Relaxed surfaces of NbTeRe (F-43m)

Miller indices refer to the conventional cell with roughly a = 6.2 Å. A slab's termination, or an adsorbate's site, needn't be the most stable one. Unless it was free, the lattice is the bulk crystal's, which may come from another functional.

A (111) slab (4 Nb, 4 Re and 4 Te atoms), relaxed in r2SCAN with the first 6 atoms held:
12
Lattice="4.4093 0 0 -2.2046 3.8185 0 0 0 27.3805" pbc="T T F"
Te 2.205 1.273 10.99
Re 0 0 11.89
Nb 0 2.546 12.79
Te 0 0 14.59
Re 0 2.546 15.49
Nb 2.205 1.273 16.39
Te 0 2.546 7.484
Re 2.205 1.273 8.339
Nb 0 0 9.17
Te 0 2.546 18.221
Re 2.205 1.273 19.071
Nb 0 0 19.867

A (110) slab (7 Nb, 7 Re and 7 Te atoms), relaxed in r2SCAN:
21
Lattice="4.4093 0 0 0 6.2356 0 0 0 28.0078" pbc="T T F"
Te 0 3.26 7.184
Nb 0 0.027 7.511
Re 2.205 1.531 7.567
Nb 2.205 3.054 9.538
Re 0 4.689 9.582
Te 2.205 6.189 9.636
Re 2.205 1.548 11.812
Te 0 3.108 11.794
Nb 0 6.222 11.803
Nb 2.205 3.117 14.004
Re 0 4.673 14.004
Te 2.205 6.224 14.004
Re 2.205 1.548 16.195
Te 0 3.108 16.214
Nb 0 6.222 16.205
Re 0 4.689 18.426
Te 2.205 6.189 18.372
Nb 2.205 3.054 18.47
Re 2.205 1.531 20.441
Nb 0 0.027 20.497
Te 0 3.26 20.824

A (331) slab (10 Nb, 10 Re and 10 Te atoms), relaxed in r2SCAN with the first 12 atoms held:
30
Lattice="4.4093 0 0 2.2046 9.6097 0 0 0 28.3702" pbc="T T F"
Te 4.409 4.046 11.682
Re 2.205 2.529 12.039
Nb 4.409 1.012 12.397
Te 2.205 7.587 13.112
Re 4.409 6.069 13.47
Nb 2.205 4.552 13.827
Te 2.205 1.517 14.543
Re 0 0 14.9
Nb 4.409 8.092 15.258
Te 4.409 5.058 15.973
Re 2.205 3.54 16.331
Nb 4.409 2.023 16.689
Te 4.409 2.897 7.427
Re 2.205 1.432 7.952
Nb 2.205 9.584 8.208
Te 2.205 6.608 8.715
Re 4.409 5.014 9.192
Nb 2.205 3.518 9.483
Te 2.205 0.456 10.342
Re 2.205 8.588 10.607
Nb 4.409 7.021 10.908
Te 2.205 8.57 17.406
Re 4.409 7.114 17.77
Nb 2.205 5.536 18.165
Te 2.205 2.465 18.819
Re 4.409 0.996 19.168
Nb 4.409 9.099 19.523
Re 2.205 4.49 20.431
Te 4.409 6.267 20.445
Nb 4.409 3.057 20.796

A (311) slab (16 Nb, 16 Re and 16 Te atoms), relaxed in r2SCAN with the first 22 atoms held:
48
Lattice="7.6371 0 0 2.5457 8.4431 0 0 0 29.8209" pbc="T T F"
Re 6.364 2.686 11.62
Re 7.637 6.908 11.62
Te 3.819 3.454 12.09
Te 5.091 7.676 12.09
Nb 5.091 0.768 13.03
Nb 6.364 4.989 13.03
Re 2.546 1.535 13.5
Re 3.819 5.757 13.5
Te 7.637 2.303 13.97
Te 8.91 6.524 13.97
Nb 2.546 3.838 14.91
Nb 3.819 8.059 14.91
Re 6.364 0.384 15.38
Re 7.637 4.605 15.38
Te 3.819 1.151 15.851
Te 5.091 5.373 15.851
Nb 6.364 2.686 16.791
Nb 7.637 6.908 16.791
Re 3.819 3.454 17.261
Re 5.091 7.676 17.261
Te 0 0 17.731
Te 1.273 4.222 17.731
Nb 0.01 0.027 7.605
Re 5.251 0.72 7.981
Re 6.326 5.038 8.037
Te 2.5 1.552 8.17
Te 3.757 5.76 8.212
Nb 5.114 3.114 9.211
Nb 6.376 7.246 9.207
Re 3.763 8.073 9.725
Re 2.576 3.827 9.781
Te 7.671 4.592 10.217
Te 6.343 0.391 10.283
Nb 1.296 1.93 11.11
Nb 2.556 6.114 11.109
Nb 3.841 5.832 18.649
Nb 2.594 1.447 18.655
Re 7.738 2.3 19.186
Re 8.847 6.496 19.202
Te 5.291 3.039 19.556
Te 6.302 7.296 19.745
Nb 2.687 3.811 20.335
Nb 6.342 0.416 20.512
Nb 7.612 4.645 20.691
Re 3.818 1.303 20.828
Re 4.861 5.265 20.832
Te 1.169 1.797 21.706
Te 2.353 6.322 21.745
